Relaxed structures: Fm-3m Ag(110) on P21/c Ca3WO6(001)

8 cells of Ag(110) on 3 of Ca3WO6(001), with [1-10] along [010]; the film is strained by +1.4% and +0.7% in the plane and −0.6% along its normal. The learned potential PET-MAD placed the film on the substrate, for up to three pairs of terminations. DFT then relaxed up to 6 Å on each side of the interface, with the rest of the substrate held and the rest of the film rigid, and the same atoms of each slab alone.

The interface (Ag64Ca45O90W15), relaxed in r2SCAN+rVV10:
214
Lattice="0 5.8114 0 -16.5544 0 0 0 0 44.8" pbc="T T F"
O -15.606 4.418 7.013
O -10.088 4.418 7.013
O -4.57 4.418 7.013
O -14.919 1.131 7.543
O -9.401 1.131 7.543
O -3.882 1.131 7.543
Ca -13.762 3.073 7.582
Ca -8.244 3.073 7.582
Ca -2.726 3.073 7.582
W -16.267 5.799 7.981
W -10.748 5.799 7.981
W -5.23 5.799 7.981
O -11.954 1.487 8.176
O -6.436 1.487 8.176
O -0.918 1.487 8.176
O -12.36 4.713 8.288
O -6.842 4.713 8.288
O -1.324 4.713 8.288
Ca -13.49 0.414 9.643
Ca -7.972 0.414 9.643
Ca -2.453 0.414 9.643
Ca -11.102 3.156 9.702
Ca -5.584 3.156 9.702
Ca -0.066 3.156 9.702
O -15.659 5.412 9.652
O -10.141 5.412 9.652
O -4.623 5.412 9.652
O -14.311 2.666 9.887
O -8.793 2.666 9.887
O -3.275 2.666 9.887
O -12.756 4.499 11.182
O -7.238 4.499 11.182
O -1.72 4.499 11.182
O -12.152 1.844 11.262
O -6.634 1.844 11.262
O -1.116 1.844 11.262
W -13.715 2.919 11.697
W -8.197 2.919 11.697
W -2.679 2.919 11.697
Ca -16.463 5.791 11.771
Ca -10.945 5.791 11.771
Ca -5.427 5.791 11.771
O -15.27 3.922 12.118
O -9.752 3.922 12.118
O -4.234 3.922 12.118
O -14.618 1.302 12.281
O -9.1 1.302 12.281
O -3.582 1.302 12.281
O -13.069 3.217 13.509
O -7.551 3.217 13.509
O -2.033 3.217 13.509
Ca -16.376 2.558 13.658
Ca -10.858 2.558 13.658
Ca -5.34 2.558 13.658
Ca -13.802 5.464 13.754
Ca -8.284 5.464 13.754
Ca -2.766 5.464 13.754
O -11.591 0.311 13.903
O -6.073 0.311 13.903
O -0.555 0.311 13.903
O -15.56 4.208 15.131
O -10.042 4.208 15.131
O -4.524 4.208 15.131
O -14.908 1.016 15.293
O -9.39 1.016 15.293
O -3.872 1.016 15.293
W -16.481 0 15.698
W -10.963 0 15.698
W -5.445 0 15.698
Ca -13.722 2.906 15.698
Ca -8.204 2.906 15.698
Ca -2.686 2.906 15.698
O -12.536 4.796 16.102
O -7.018 4.796 16.102
O -1.5 4.796 16.102
O -11.884 1.604 16.264
O -6.365 1.604 16.264
O -0.847 1.604 16.264
O -15.853 5.5 17.493
O -10.335 5.5 17.493
O -4.817 5.5 17.493
Ca -13.642 0.348 17.641
Ca -8.123 0.348 17.641
Ca -2.605 0.348 17.641
Ca -11.068 3.253 17.738
Ca -5.549 3.253 17.738
Ca -0.031 3.253 17.738
O -14.374 2.595 17.886
O -8.856 2.595 17.886
O -3.338 2.595 17.886
O -12.825 4.51 19.115
O -7.307 4.51 19.115
O -1.789 4.51 19.115
O -12.173 1.89 19.277
O -6.655 1.89 19.277
O -1.137 1.89 19.277
Ca -16.505 0 19.681
Ca -10.987 0 19.681
Ca -5.469 0 19.681
W -13.746 2.906 19.681
W -8.228 2.906 19.681
W -2.71 2.906 19.681
O -15.319 3.922 20.086
O -9.801 3.922 20.086
O -4.283 3.922 20.086
O -14.667 1.302 20.248
O -9.149 1.302 20.248
O -3.631 1.302 20.248
O -13.137 3.208 21.494
O -7.595 3.237 21.463
O -2.062 3.225 21.455
Ca -16.417 2.544 21.599
Ca -5.401 2.538 21.579
Ca -10.923 2.578 21.639
Ca -13.855 5.453 21.726
Ca -2.801 5.46 21.676
O -6.146 0.321 21.834
O -0.599 0.297 21.85
Ca -8.359 5.481 21.76
O -11.616 0.301 21.894
O -15.647 4.188 23.062
O -4.631 4.171 23.054
O -3.887 0.96 23.227
O -10.138 4.176 23.22
O -14.96 1.001 23.277
O -9.491 1.054 23.363
Ca -8.121 2.907 23.635
Ca -2.777 2.919 23.59
W -5.512 5.8 23.642
W -11.109 0.018 23.725
W -16.528 5.804 23.652
Ca -13.85 2.963 23.803
O -7.151 4.892 23.998
O -1.569 4.771 24.05
O -12.705 4.887 24.066
O -0.946 1.575 24.166
O -6.3 1.655 24.177
O -11.986 1.633 24.308
Ca -2.777 0.434 25.336
Ca -8.338 0.409 25.441
Ca -10.644 3.179 25.429
O -15.957 5.439 25.438
O -4.899 5.438 25.388
Ca -0.252 3.275 25.511
O -10.488 5.474 25.502
Ca -13.852 0.499 25.581
Ca -5.39 3.222 25.633
O -14.751 2.514 25.833
O -8.559 2.597 25.827
O -3.262 2.599 25.756
Ag -15.44 2.33 27.944
Ag -3.189 2.348 27.934
Ag -7.558 2.398 27.851
Ag -15.697 5.252 27.928
Ag -11.489 5.272 27.869
Ag -11.602 2.322 28.096
Ag -7.361 5.241 28.106
Ag -3.256 5.204 28.126
Ag -5.34 0.932 29.244
Ag -1.139 0.899 29.237
Ag -1.106 3.761 29.25
Ag -13.568 0.821 29.312
Ag -9.471 0.885 29.302
Ag -5.346 3.747 29.283
Ag -9.512 3.813 29.311
Ag -13.556 3.852 29.304
Ag -15.635 2.331 30.723
Ag -7.403 2.341 30.706
Ag -3.228 2.337 30.715
Ag -15.663 5.241 30.741
Ag -11.532 2.34 30.837
Ag -7.382 5.245 30.83
Ag -3.246 5.246 30.822
Ag -11.51 5.254 30.768
Ag -13.603 0.882 32.187
Ag -9.445 0.892 32.186
Ag -5.312 0.901 32.165
Ag -1.16 0.89 32.168
Ag -13.603 3.797 32.18
Ag -9.445 3.79 32.187
Ag -5.31 3.78 32.177
Ag -1.162 3.786 32.169
Ag -15.657 2.34 33.624
Ag -11.518 2.34 33.624
Ag -7.38 2.34 33.624
Ag -3.241 2.34 33.624
Ag -15.657 5.246 33.624
Ag -11.518 5.246 33.624
Ag -7.38 5.246 33.624
Ag -3.241 5.246 33.624
Ag -13.589 0.89 35.03
Ag -9.45 0.89 35.03
Ag -5.311 0.89 35.03
Ag -1.173 0.89 35.03
Ag -13.589 3.796 35.03
Ag -9.45 3.796 35.03
Ag -5.311 3.796 35.03
Ag -1.173 3.796 35.03
Ag -15.659 2.34 36.529
Ag -11.521 2.34 36.529
Ag -7.382 2.34 36.529
Ag -3.244 2.34 36.529
Ag -15.659 5.246 36.529
Ag -11.521 5.246 36.529
Ag -7.382 5.246 36.529
Ag -3.244 5.246 36.529
Ag -13.592 0.886 37.821
Ag -9.453 0.886 37.821
Ag -5.315 0.886 37.821
Ag -1.176 0.886 37.821
Ag -13.592 3.792 37.821
Ag -9.453 3.792 37.821
Ag -5.315 3.792 37.821
Ag -1.176 3.792 37.821

The strained slab of Fm-3m Ag(110) alone (Ag64), relaxed in r2SCAN+rVV10:
64
Lattice="0 5.8114 0 -16.5544 0 0 0 0 23.04" pbc="T T F"
Ag -15.653 2.342 6.604
Ag -11.524 2.343 6.601
Ag -7.385 2.342 6.604
Ag -3.243 2.34 6.606
Ag -15.653 5.248 6.604
Ag -11.522 5.248 6.602
Ag -7.388 5.249 6.603
Ag -3.241 5.247 6.605
Ag -13.587 0.889 7.901
Ag -9.454 0.892 7.896
Ag -5.313 0.889 7.894
Ag -1.169 0.89 7.893
Ag -13.587 3.796 7.9
Ag -9.453 3.795 7.896
Ag -5.312 3.796 7.894
Ag -1.17 3.794 7.894
Ag -15.658 2.344 9.401
Ag -11.517 2.344 9.4
Ag -7.378 2.342 9.402
Ag -3.24 2.345 9.4
Ag -15.659 5.249 9.401
Ag -11.516 5.248 9.402
Ag -7.378 5.248 9.399
Ag -3.24 5.251 9.399
Ag -13.586 0.889 10.8
Ag -9.446 0.888 10.798
Ag -5.308 0.889 10.798
Ag -1.171 0.889 10.798
Ag -13.586 3.794 10.799
Ag -9.446 3.794 10.799
Ag -5.308 3.795 10.798
Ag -1.171 3.796 10.799
Ag -15.654 2.34 12.242
Ag -11.516 2.34 12.242
Ag -7.377 2.34 12.242
Ag -3.238 2.34 12.242
Ag -15.654 5.245 12.242
Ag -11.516 5.245 12.242
Ag -7.377 5.245 12.242
Ag -3.238 5.245 12.242
Ag -13.586 0.89 13.648
Ag -9.447 0.89 13.648
Ag -5.309 0.89 13.648
Ag -1.17 0.89 13.648
Ag -13.586 3.795 13.648
Ag -9.447 3.795 13.648
Ag -5.309 3.795 13.648
Ag -1.17 3.795 13.648
Ag -15.657 2.34 15.147
Ag -11.518 2.34 15.147
Ag -7.38 2.34 15.147
Ag -3.241 2.34 15.147
Ag -15.657 5.245 15.147
Ag -11.518 5.245 15.147
Ag -7.38 5.245 15.147
Ag -3.241 5.245 15.147
Ag -13.589 0.886 16.439
Ag -9.451 0.886 16.439
Ag -5.312 0.886 16.439
Ag -1.174 0.886 16.439
Ag -13.589 3.792 16.439
Ag -9.451 3.792 16.439
Ag -5.312 3.792 16.439
Ag -1.174 3.792 16.439

The interface (Ag64Ca45O90W15), relaxed in r2SCAN+rVV10:
214
Lattice="0 5.8114 0 -16.5544 0 0 0 0 44.8" pbc="T T F"
O -15.882 5.48 7.098
O -10.364 5.48 7.098
O -4.846 5.48 7.098
Ca -13.874 0.311 7.439
Ca -8.356 0.311 7.439
Ca -2.838 0.311 7.439
O -14.165 2.595 7.42
O -8.647 2.595 7.42
O -3.129 2.595 7.42
Ca -16.302 3.37 7.463
Ca -10.784 3.37 7.463
Ca -5.266 3.37 7.463
O -12.785 4.553 8.714
O -7.267 4.553 8.714
O -1.749 4.553 8.714
O -11.997 1.985 8.897
O -6.479 1.985 8.897
O -0.961 1.985 8.897
Ca -16.481 0.022 9.226
Ca -10.963 0.022 9.226
Ca -5.445 0.022 9.226
W -13.625 2.909 9.22
W -8.107 2.909 9.22
W -2.589 2.909 9.22
O -15.255 3.881 9.603
O -9.737 3.881 9.603
O -4.219 3.881 9.603
O -14.523 1.234 9.703
O -9.005 1.234 9.703
O -3.487 1.234 9.703
O -13.078 3.202 11.048
O -7.56 3.202 11.048
O -2.042 3.202 11.048
Ca -16.372 2.562 11.174
Ca -10.854 2.562 11.174
Ca -5.335 2.562 11.174
Ca -13.797 5.456 11.273
Ca -8.279 5.456 11.273
Ca -2.761 5.456 11.273
O -11.591 0.319 11.433
O -6.073 0.319 11.433
O -0.554 0.319 11.433
O -15.56 4.208 12.65
O -10.042 4.208 12.65
O -4.524 4.208 12.65
O -14.908 1.016 12.812
O -9.39 1.016 12.812
O -3.872 1.016 12.812
W -16.481 0 13.217
W -10.963 0 13.217
W -5.445 0 13.217
Ca -13.722 2.906 13.217
Ca -8.204 2.906 13.217
Ca -2.686 2.906 13.217
O -12.536 4.796 13.621
O -7.018 4.796 13.621
O -1.5 4.796 13.621
O -11.884 1.604 13.783
O -6.365 1.604 13.783
O -0.847 1.604 13.783
O -15.853 5.5 15.011
O -10.335 5.5 15.011
O -4.817 5.5 15.011
Ca -13.642 0.348 15.16
Ca -8.123 0.348 15.16
Ca -2.605 0.348 15.16
Ca -11.068 3.253 15.257
Ca -5.549 3.253 15.257
Ca -0.031 3.253 15.257
O -14.374 2.595 15.405
O -8.856 2.595 15.405
O -3.338 2.595 15.405
O -12.825 4.51 16.634
O -7.307 4.51 16.634
O -1.789 4.51 16.634
O -12.173 1.89 16.796
O -6.655 1.89 16.796
O -1.137 1.89 16.796
Ca -16.505 0 17.2
Ca -10.987 0 17.2
Ca -5.469 0 17.2
W -13.746 2.906 17.2
W -8.228 2.906 17.2
W -2.71 2.906 17.2
O -15.319 3.922 17.604
O -9.801 3.922 17.604
O -4.283 3.922 17.604
O -14.667 1.302 17.767
O -9.149 1.302 17.767
O -3.631 1.302 17.767
O -13.118 3.217 18.995
O -7.6 3.217 18.995
O -2.082 3.217 18.995
Ca -16.425 2.558 19.144
Ca -10.907 2.558 19.144
Ca -5.389 2.558 19.144
Ca -13.851 5.464 19.24
Ca -8.333 5.464 19.24
Ca -2.815 5.464 19.24
O -11.64 0.311 19.389
O -6.122 0.311 19.389
O -0.604 0.311 19.389
O -15.609 4.208 20.617
O -10.091 4.208 20.617
O -4.573 4.208 20.617
O -3.935 1.014 20.745
O -14.945 0.993 20.793
O -9.447 1.021 20.752
Ca -13.763 2.889 21.099
Ca -8.233 2.883 21.126
Ca -2.74 2.878 21.115
W -16.525 0.002 21.205
W -10.999 0.016 21.196
W -5.478 0.004 21.205
O -12.565 4.766 21.615
O -7.045 4.757 21.631
O -1.537 4.751 21.616
O -11.958 1.6 21.719
O -0.916 1.596 21.703
O -6.436 1.587 21.751
O -15.95 5.542 23.02
O -4.856 5.55 23.004
O -10.379 5.561 23
Ca -13.695 0.281 23.157
Ca -8.098 0.26 23.209
Ca -2.566 0.263 23.21
O -3.461 2.537 23.247
O -14.549 2.659 23.21
Ca -11.196 3.314 23.182
Ca -0.209 3.285 23.212
O -9.01 2.588 23.269
Ca -5.663 3.284 23.275
O -1.27 1.794 24.602
O -12.323 1.86 24.593
O -12.755 4.423 24.581
O -6.847 1.793 24.669
O -7.238 4.391 24.671
O -1.717 4.381 24.687
W -13.907 2.914 24.879
W -8.415 2.897 24.955
W -2.88 2.865 24.952
Ca -11.058 0.112 25.278
Ca -5.427 0.094 25.327
Ca -0.009 0.083 25.444
O -4.302 3.922 25.367
O -9.759 4.039 25.497
O -14.649 1.365 25.591
O -15.207 4.015 25.557
O -3.539 1.343 25.755
O -9.2 1.457 25.798
Ag -2.16 1.377 27.763
Ag -10.279 4.248 27.843
Ag -14.496 4.268 27.825
Ag -2.121 4.268 27.786
Ag -14.462 1.353 27.859
Ag -10.25 1.389 27.917
Ag -6.314 1.403 27.929
Ag -6.295 4.26 27.866
Ag -12.408 2.824 29.111
Ag -0.061 2.808 29.098
Ag -12.378 5.717 29.084
Ag -4.199 5.726 29.128
Ag -0.06 5.739 29.08
Ag -4.177 2.836 29.151
Ag -8.281 5.714 29.242
Ag -8.28 2.844 29.27
Ag -14.512 1.369 30.596
Ag -2.102 1.365 30.592
Ag -14.522 4.279 30.58
Ag -10.383 4.277 30.634
Ag -2.095 4.283 30.607
Ag -10.385 1.371 30.66
Ag -6.21 1.373 30.691
Ag -6.203 4.277 30.675
Ag -12.459 2.828 32.038
Ag -4.135 2.824 32.045
Ag -0.023 2.824 32.018
Ag -12.46 5.726 32.032
Ag -4.137 5.73 32.042
Ag -0.022 5.73 32.021
Ag -8.307 2.826 32.079
Ag -8.306 5.727 32.068
Ag -14.508 1.371 33.486
Ag -10.369 1.371 33.486
Ag -6.23 1.371 33.486
Ag -2.092 1.371 33.486
Ag -14.508 4.277 33.486
Ag -10.369 4.277 33.486
Ag -6.23 4.277 33.486
Ag -2.092 4.277 33.486
Ag -12.439 2.827 34.892
Ag -8.301 2.827 34.892
Ag -4.162 2.827 34.892
Ag -0.024 2.827 34.892
Ag -12.439 5.733 34.892
Ag -8.301 5.733 34.892
Ag -4.162 5.733 34.892
Ag -0.024 5.733 34.892
Ag -14.51 1.371 36.391
Ag -10.372 1.371 36.391
Ag -6.233 1.371 36.391
Ag -2.094 1.371 36.391
Ag -14.51 4.277 36.391
Ag -10.372 4.277 36.391
Ag -6.233 4.277 36.391
Ag -2.094 4.277 36.391
Ag -12.443 2.823 37.684
Ag -8.304 2.823 37.684
Ag -4.166 2.823 37.684
Ag -0.027 2.823 37.684
Ag -12.443 5.729 37.684
Ag -8.304 5.729 37.684
Ag -4.166 5.729 37.684
Ag -0.027 5.729 37.684
